Relaxed surfaces of MoN (P63mc)

Miller indices refer to the conventional cell with roughly a = 5.7 Å, c = 5.6 Å. A slab's termination, or an adsorbate's site, needn't be the most stable one. Unless it was free, the lattice is the bulk crystal's, which may come from another functional.

A (10-10) slab (16 Mo and 16 N atoms), relaxed in r2SCAN with the first 19 atoms held:
32
Lattice="5.6377 0 0 0 5.737 0 0 0 23.6898" pbc="T T F"
N 4.204 1.434 6.248
N 4.204 4.303 6.248
Mo 2.923 0 6.962
Mo 5.578 0 7.038
Mo 5.526 2.869 7.022
Mo 2.867 2.869 7.061
N 1.396 1.437 7.513
N 1.396 4.3 7.513
N 4.126 0 8.589
N 4.286 2.869 8.611
Mo 0.011 1.312 9.281
Mo 0.011 4.425 9.281
Mo 2.83 1.556 9.422
Mo 2.83 4.181 9.422
N 1.456 0 10.181
N 1.278 2.869 10.179
N 4.275 1.432 11.008
N 4.275 4.305 11.008
Mo 2.83 2.869 11.694
Mo 2.816 0 11.903
Mo 5.617 0 11.885
Mo 5.618 2.869 11.937
N 1.429 1.449 12.61
N 1.429 4.288 12.61
N 4.288 0 13.623
N 4.142 2.869 13.596
Mo 2.74 1.297 14.212
Mo 0.049 1.548 14.162
Mo 0.049 4.189 14.162
Mo 2.74 4.44 14.212
N 1.373 0 14.957
N 1.428 2.869 14.957

A (10-10) slab (16 Mo and 16 N atoms), relaxed in r2SCAN with the first 18 atoms held:
32
Lattice="5.6377 0 0 0 5.737 0 0 0 23.6898" pbc="T T F"
N 1.389 0 6.233
N 1.438 2.869 6.233
Mo 2.765 1.279 6.992
Mo 0.064 1.554 7.015
Mo 0.064 4.183 7.015
Mo 2.765 4.458 6.992
N 4.305 0 7.606
N 4.149 2.869 7.618
N 1.431 1.439 8.58
N 1.431 4.298 8.58
Mo 0.011 2.869 9.213
Mo 2.792 0 9.354
Mo 5.611 0 9.354
Mo 2.83 2.869 9.495
N 4.275 1.432 10.181
N 4.275 4.305 10.181
N 1.456 0 11.008
N 1.278 2.869 11.01
Mo 0.02 1.393 11.915
Mo 2.8 1.473 11.887
Mo 0.02 4.344 11.915
Mo 2.8 4.264 11.887
N 4.183 0 12.606
N 4.262 2.869 12.593
N 1.412 1.435 13.731
N 1.412 4.302 13.731
Mo 2.914 0 14.203
Mo 5.568 0 14.159
Mo 2.898 2.869 14.169
Mo 5.551 2.869 14.178
N 4.226 1.434 14.953
N 4.226 4.303 14.953

A (10-10) slab with CO added as an adsorbate (1 C, 16 Mo, 16 N and 1 O atoms), relaxed in r2SCAN with the first 18 atoms held:
34
Lattice="5.6377 0 0 0 5.737 0 0 0 23.6898" pbc="T T F"
N 1.389 0 6.233
N 1.438 2.869 6.233
Mo 2.765 1.279 6.992
Mo 0.064 1.554 7.015
Mo 0.064 4.183 7.015
Mo 2.765 4.458 6.992
N 4.305 0 7.606
N 4.149 2.869 7.618
N 1.431 1.439 8.58
N 1.431 4.298 8.58
Mo 0.011 2.869 9.213
Mo 2.792 0 9.354
Mo 5.611 0 9.354
Mo 2.83 2.869 9.495
N 4.275 1.432 10.181
N 4.275 4.305 10.181
N 1.456 0 11.008
N 1.278 2.869 11.01
Mo 2.805 1.534 11.827
Mo 2.799 4.193 11.824
Mo 0.009 1.352 11.929
Mo 0.007 4.383 11.931
N 4.124 0.001 12.621
N 4.271 2.872 12.612
N 1.409 1.442 13.576
N 1.454 4.305 13.595
Mo 2.884 2.812 14.19
Mo 5.538 2.928 14.214
Mo 5.564 5.719 14.17
Mo 2.803 0.054 14.61
N 4.311 1.467 14.974
N 4.236 4.286 14.975
C 1.955 0.133 16.38
O 1.537 0.182 17.459

A (10-10) slab with CO added as an adsorbate (1 C, 16 Mo, 16 N and 1 O atoms), relaxed in r2SCAN with the first 19 atoms held:
34
Lattice="5.6377 0 0 0 5.737 0 0 0 23.6898" pbc="T T F"
N 4.204 1.434 6.248
N 4.204 4.303 6.248
Mo 2.923 0 6.962
Mo 5.578 0 7.038
Mo 5.526 2.869 7.022
Mo 2.867 2.869 7.061
N 1.396 1.437 7.513
N 1.396 4.3 7.513
N 4.126 0 8.589
N 4.286 2.869 8.611
Mo 0.011 1.312 9.281
Mo 0.011 4.425 9.281
Mo 2.83 1.556 9.422
Mo 2.83 4.181 9.422
N 1.456 0 10.181
N 1.278 2.869 10.179
N 4.275 1.432 11.008
N 4.275 4.305 11.008
Mo 2.83 2.869 11.694
Mo 2.803 5.731 11.887
Mo 5.62 5.72 11.886
Mo 5.624 2.867 11.96
N 1.443 1.43 12.615
N 1.432 4.277 12.623
N 4.126 2.877 13.514
N 4.281 5.736 13.547
Mo 0.084 1.568 14.202
Mo 0.047 4.185 14.177
Mo 2.732 4.5 14.247
Mo 2.884 1.361 14.522
N 1.428 2.897 14.98
N 1.295 5.728 14.955
C 3.75 1.195 16.287
O 4.175 1.082 17.358

A (10-10) slab (16 Mo and 16 N atoms), relaxed in r2SCAN with the first 18 atoms held:
32
Lattice="5.6377 0 0 0 5.737 0 0 0 23.6898" pbc="T T F"
N 1.389 0 6.233
N 1.438 2.869 6.233
Mo 2.765 1.279 6.992
Mo 0.064 1.554 7.015
Mo 0.064 4.183 7.015
Mo 2.765 4.458 6.992
N 4.305 0 7.606
N 4.149 2.869 7.618
N 1.431 1.439 8.58
N 1.431 4.298 8.58
Mo 0.011 2.869 9.213
Mo 2.792 0 9.354
Mo 5.611 0 9.354
Mo 2.83 2.869 9.495
N 4.275 1.432 10.181
N 4.275 4.305 10.181
N 1.456 0 11.008
N 1.278 2.869 11.01
Mo 0.02 1.381 11.913
Mo 2.805 1.473 11.884
Mo 2.799 4.244 11.88
Mo 0.019 4.349 11.911
N 4.266 2.861 12.599
N 4.175 5.726 12.612
N 1.375 1.448 13.704
N 1.451 4.315 13.717
Mo 2.919 0.09 14.213
Mo 2.9 2.83 14.174
Mo 5.554 2.938 14.176
Mo 5.574 5.697 14.157
N 4.263 1.442 14.957
N 4.197 4.312 14.952

A (10-10) slab (16 Mo and 16 N atoms), relaxed in HSE06+D4 with the first 18 atoms held:
32
Lattice="5.6377 0 0 0 5.737 0 0 0 23.6898" pbc="T T F"
N 1.389 0 6.233
N 1.438 2.869 6.233
Mo 2.765 1.279 6.992
Mo 0.064 1.554 7.015
Mo 0.064 4.183 7.015
Mo 2.765 4.458 6.992
N 4.305 0 7.606
N 4.149 2.869 7.618
N 1.431 1.439 8.58
N 1.431 4.298 8.58
Mo 0.011 2.869 9.213
Mo 2.792 0 9.354
Mo 5.611 0 9.354
Mo 2.83 2.869 9.495
N 4.275 1.432 10.181
N 4.275 4.305 10.181
N 1.456 0 11.008
N 1.278 2.869 11.01
Mo 2.806 1.467 11.844
Mo 2.806 4.27 11.844
Mo 0.019 1.391 11.867
Mo 0.019 4.346 11.867
N 4.193 0 12.545
N 4.258 2.869 12.535
N 1.409 1.435 13.649
N 1.409 4.302 13.649
Mo 2.907 0 14.102
Mo 5.558 0 14.074
Mo 2.898 2.869 14.074
Mo 5.545 2.869 14.087
N 4.221 1.435 14.837
N 4.221 4.302 14.837

A (10-10) slab with CO added as an adsorbate (1 C, 16 Mo, 16 N and 1 O atoms), relaxed in HSE06+D4 with the first 18 atoms held:
34
Lattice="5.6377 0 0 0 5.737 0 0 0 23.6898" pbc="T T F"
N 1.389 0 6.233
N 1.438 2.869 6.233
Mo 2.765 1.279 6.992
Mo 0.064 1.554 7.015
Mo 0.064 4.183 7.015
Mo 2.765 4.458 6.992
N 4.305 0 7.606
N 4.149 2.869 7.618
N 1.431 1.439 8.58
N 1.431 4.298 8.58
Mo 0.011 2.869 9.213
Mo 2.792 0 9.354
Mo 5.611 0 9.354
Mo 2.83 2.869 9.495
N 4.275 1.432 10.181
N 4.275 4.305 10.181
N 1.456 0 11.008
N 1.278 2.869 11.01
Mo 2.797 1.526 11.808
Mo 2.798 4.214 11.812
Mo 0.007 1.386 11.878
Mo 0.009 4.351 11.878
N 4.175 0 12.539
N 4.25 2.869 12.543
N 1.408 1.451 13.575
N 1.402 4.281 13.567
Mo 5.545 -0.001 14.065
Mo 2.903 2.874 14.095
Mo 5.526 2.86 14.075
Mo 2.831 5.726 14.373
N 4.296 1.455 14.852
N 4.304 4.277 14.853
C 2.086 5.712 16.192
O 1.733 5.702 17.284
